Relaxed surfaces of Al7Ga2 (Immm)

Miller indices refer to the conventional cell with roughly a = 8.5 Å, b = 8.5 Å, c = 4.0 Å. A slab's termination, or an adsorbate's site, needn't be the most stable one. Unless it was free, the lattice is the bulk crystal's, which may come from another functional.

A (031) slab (35 Al and 10 Ga atoms), relaxed in r2SCAN:
45
Lattice="8.4658 0 0 4.0744 7.4209 0 0 0 23.1949" pbc="T T F"
Ga 4.361 0.856 6.862
Al 7.186 0.905 6.932
Ga 2.849 3.411 6.862
Al 8.496 3.392 6.928
Al 7.062 5.815 6.928
Al 4.252 5.863 6.932
Al 9.896 5.856 6.936
Al 1.536 0.909 6.952
Al 5.691 3.368 6.953
Al 2.934 1.737 9.26
Al 5.738 1.745 9.255
Ga 8.562 1.777 9.281
Al 4.291 4.19 9.255
Al 7.119 4.213 9.276
Al 9.939 4.231 9.261
Ga 5.678 6.65 9.281
Al 8.492 6.676 9.261
Al 11.309 6.692 9.268
Al 0.154 0.091 11.608
Al 2.972 0.111 11.592
Ga 5.787 0.136 11.597
Al 1.528 2.552 11.592
Al 4.345 2.571 11.597
Al 7.163 2.591 11.603
Ga 2.904 5.007 11.597
Al 5.718 5.032 11.603
Al 8.537 5.052 11.587
Al 1.572 0.93 13.919
Al 7.218 0.912 13.933
Al 4.4 0.953 13.94
Al 2.953 3.398 13.94
Al 5.756 3.406 13.935
Ga 8.595 3.366 13.914
Al 4.274 5.888 13.933
Ga 7.087 5.914 13.914
Al 9.922 5.871 13.927
Al 3 1.775 16.242
Al 7.155 4.234 16.243
Ga 5.842 1.732 16.333
Al 8.66 1.751 16.267
Al 9.971 4.237 16.263
Ga 4.33 4.287 16.333
Al 5.703 6.749 16.267
Al 8.513 6.7 16.263
Al 11.335 6.708 16.259

A (301) slab (35 Al and 10 Ga atoms), relaxed in r2SCAN:
45
Lattice="8.5776 0 0 -4.2888 7.2991 0 0 0 23.274" pbc="T T F"
Ga 4.289 5.535 6.82
Ga 4.289 0.65 6.886
Al 0 3.072 6.925
Al 1.443 0.639 6.965
Al 7.135 0.639 6.965
Al 2.849 3.069 6.989
Al 5.729 3.069 6.989
Al -1.423 5.489 6.979
Al 1.423 5.489 6.979
Ga 0 1.435 9.28
Al 2.86 1.411 9.309
Al 5.718 1.411 9.309
Al -1.428 3.856 9.298
Al 1.428 3.856 9.298
Ga 4.289 3.854 9.313
Al -2.852 6.281 9.289
Al 0 6.297 9.284
Al 2.852 6.281 9.289
Al 1.442 2.206 11.637
Al 4.289 2.206 11.637
Al 7.135 2.206 11.637
Ga 0 4.654 11.614
Al -1.433 7.075 11.622
Al 1.433 7.075 11.622
Al 2.856 4.636 11.652
Al 5.722 4.636 11.652
Ga 4.289 7.056 11.66
Al 1.428 0.555 13.976
Ga 4.289 0.558 13.961
Al 7.149 0.555 13.976
Ga 0 2.976 13.994
Al 2.86 3 13.965
Al 5.718 3 13.965
Al -1.437 5.43 13.985
Al 1.437 5.43 13.985
Al 4.289 5.413 13.99
Al 0 1.339 16.349
Al 2.849 1.342 16.285
Al 5.729 1.342 16.285
Al -1.443 3.772 16.309
Al 1.443 3.772 16.309
Al -2.866 6.221 16.295
Al 2.866 6.221 16.295
Ga 4.289 3.762 16.388
Ga 0 6.175 16.454

A (110) slab (21 Al and 6 Ga atoms), relaxed in r2SCAN:
27
Lattice="3.9264 0 0 1.9632 6.0813 0 0 0 30.1482" pbc="T T F"
Al 3.927 0.052 6.946
Ga 3.924 4.096 6.865
Al 1.963 2.077 6.954
Al 1.963 0.03 8.964
Al 3.927 2.074 8.965
Al 1.961 4.106 8.961
Al 3.925 0.036 10.997
Ga 1.963 2.051 10.985
Al 3.926 4.105 11.002
Al 1.963 0.07 13.052
Al 3.927 2.085 13.052
Ga 1.962 4.137 13.067
Al 3.926 0.064 15.074
Al 1.962 2.085 15.059
Al 3.928 4.124 15.09
Al 1.964 0.058 17.096
Ga 3.928 2.072 17.081
Al 1.963 4.124 17.096
Al 1.964 2.104 19.147
Al 3.928 0.092 19.151
Ga 3.927 4.158 19.163
Al 1.964 0.098 21.184
Al 3.929 2.103 21.187
Al 1.963 4.135 21.183
Al 3.926 0.076 23.202
Al 3.927 4.133 23.194
Ga 1.966 2.113 23.284

A (100) slab (21 Al and 6 Ga atoms), relaxed in r2SCAN:
27
Lattice="3.9264 0 0 0 8.5776 0 0 0 25.5077" pbc="T T F"
Ga 0 0 7.031
Al 0 2.873 7.071
Al 0 5.705 7.071
Al 1.963 1.437 8.4
Al 1.963 4.289 8.402
Al 1.963 7.141 8.4
Ga 0 0 9.889
Al 0 2.85 9.858
Al 0 5.727 9.858
Ga 1.963 4.289 11.236
Al 1.963 1.424 11.3
Al 1.963 7.154 11.3
Al 0 0 12.754
Al 0 2.856 12.754
Al 0 5.721 12.754
Al 1.963 1.424 14.208
Al 1.963 7.154 14.208
Ga 1.963 4.289 14.272
Ga 0 0 15.619
Al 0 2.85 15.649
Al 0 5.727 15.649
Al 1.963 1.437 17.107
Al 1.963 4.289 17.106
Al 1.963 7.141 17.107
Al 0 2.873 18.437
Al 0 5.705 18.437
Ga 0 0 18.477

A (031) slab (28 Al and 8 Ga atoms), relaxed in RPBE:
36
Lattice="8.6755 0 0 4.2949 7.5378 0 0 0 21.0941" pbc="T T F"
Ga 4.406 0.838 6.878
Ga 2.91 3.413 6.878
Al 1.492 0.867 7.039
Al 7.311 0.877 7.028
Al 5.857 3.404 7.045
Al 8.701 3.408 6.999
Al 4.381 5.919 7.028
Al 7.269 5.873 6.999
Al 10.151 5.899 7.016
Al 2.978 1.731 9.357
Al 5.841 1.733 9.359
Ga 8.738 1.758 9.394
Al 4.398 4.217 9.359
Al 7.297 4.241 9.393
Al 10.177 4.249 9.358
Ga 5.853 6.721 9.394
Al 8.73 6.739 9.358
Al 11.605 6.744 9.369
Al 0.104 0.06 11.725
Al 2.98 0.066 11.736
Ga 5.856 0.083 11.7
Al 1.532 2.556 11.736
Al 4.412 2.564 11.701
Al 7.312 2.588 11.735
Ga 2.972 5.047 11.7
Al 5.868 5.072 11.735
Al 8.731 5.074 11.737
Al 5.852 3.401 14.049
Al 1.558 0.906 14.078
Al 4.44 0.932 14.095
Al 7.328 0.886 14.066
Al 3.008 3.397 14.095
Al 4.398 5.928 14.066
Al 10.217 5.938 14.055
Ga 8.8 3.391 14.216
Ga 7.303 5.967 14.216

A (031) slab with Cl added as an adsorbate (28 Al, 1 Cl and 8 Ga atoms), relaxed in RPBE with the first 18 atoms held:
37
Lattice="8.6755 0 0 4.2949 7.5378 0 0 0 21.0941" pbc="T T F"
Ga 4.406 0.838 5.628
Ga 2.91 3.413 5.628
Al 8.701 3.408 5.749
Al 7.269 5.873 5.749
Al 1.492 0.867 5.789
Al 7.311 0.877 5.778
Al 5.857 3.404 5.795
Al 4.381 5.919 5.778
Al 10.151 5.899 5.766
Al 2.978 1.731 8.107
Al 5.841 1.733 8.109
Ga 8.738 1.758 8.144
Al 4.398 4.217 8.109
Al 7.297 4.241 8.143
Al 10.177 4.249 8.108
Ga 5.853 6.721 8.144
Al 8.73 6.739 8.108
Al 11.605 6.744 8.119
Ga 5.853 0.09 10.34
Ga 2.976 5.041 10.34
Al 0.085 0.049 10.369
Al 2.956 0.052 10.382
Al 1.508 2.543 10.382
Al 4.41 2.563 10.365
Al 7.264 2.608 10.439
Al 5.862 5.02 10.439
Al 8.697 5.054 10.392
Al 1.506 0.875 12.687
Al 4.417 0.903 12.69
Al 7.296 0.856 12.668
Al 2.971 3.391 12.69
Al 4.355 5.915 12.668
Al 10.177 5.914 12.658
Ga 8.776 3.381 12.769
Ga 7.283 5.951 12.769
Al 5.82 3.382 13.034
Cl 5.918 3.439 15.243

A (031) slab with Cl added as an adsorbate (28 Al, 1 Cl and 8 Ga atoms), relaxed in RPBE with the first 18 atoms held:
37
Lattice="8.6755 0 0 4.2949 7.5378 0 0 0 21.0941" pbc="T T F"
Ga 4.406 0.838 5.628
Ga 2.91 3.413 5.628
Al 8.701 3.408 5.749
Al 7.269 5.873 5.749
Al 1.492 0.867 5.789
Al 7.311 0.877 5.778
Al 5.857 3.404 5.795
Al 4.381 5.919 5.778
Al 10.151 5.899 5.766
Al 2.978 1.731 8.107
Al 5.841 1.733 8.109
Ga 8.738 1.758 8.144
Al 4.398 4.217 8.109
Al 7.297 4.241 8.143
Al 10.177 4.249 8.108
Ga 5.853 6.721 8.144
Al 8.73 6.739 8.108
Al 11.605 6.744 8.119
Ga 5.86 0.085 10.347
Al 2.955 0.053 10.39
Al 1.496 2.565 10.393
Al 4.397 2.564 10.361
Al 7.293 2.598 10.398
Ga 2.992 5.068 10.361
Al 5.828 5.069 10.425
Al 8.689 5.053 10.414
Al 4.364 7.529 10.433
Al 1.506 0.904 12.69
Al 4.407 0.911 12.715
Al 7.293 0.883 12.69
Al 2.976 3.42 12.703
Al 5.824 3.392 12.692
Al 10.199 5.932 12.672
Ga 8.751 3.402 12.806
Ga 7.248 5.96 12.779
Al 4.366 5.928 13.176
Cl 4.431 5.966 15.379

A (031) slab with Cl added as an adsorbate (28 Al, 1 Cl and 8 Ga atoms), relaxed in RPBE with the first 18 atoms held:
37
Lattice="8.6755 0 0 4.2949 7.5378 0 0 0 21.0941" pbc="T T F"
Ga 4.406 0.838 5.628
Ga 2.91 3.413 5.628
Al 8.701 3.408 5.749
Al 7.269 5.873 5.749
Al 1.492 0.867 5.789
Al 7.311 0.877 5.778
Al 5.857 3.404 5.795
Al 4.381 5.919 5.778
Al 10.151 5.899 5.766
Al 2.978 1.731 8.107
Al 5.841 1.733 8.109
Ga 8.738 1.758 8.144
Al 4.398 4.217 8.109
Al 7.297 4.241 8.143
Al 10.177 4.249 8.108
Ga 5.853 6.721 8.144
Al 8.73 6.739 8.108
Al 11.605 6.744 8.119
Al 0.115 0.067 10.399
Al 2.937 0.072 10.435
Ga 5.857 0.065 10.353
Al 1.517 2.516 10.435
Al 4.405 2.56 10.354
Al 7.304 2.586 10.384
Ga 2.956 5.057 10.353
Al 5.862 5.066 10.384
Al 8.707 5.06 10.413
Al 4.444 0.921 12.702
Al 7.318 0.877 12.671
Al 3 3.405 12.702
Al 5.851 3.4 12.675
Al 4.385 5.924 12.671
Al 10.189 5.922 12.694
Ga 8.767 3.372 12.783
Ga 7.269 5.948 12.783
Al 1.528 0.888 13.148
Cl 1.546 0.898 15.358
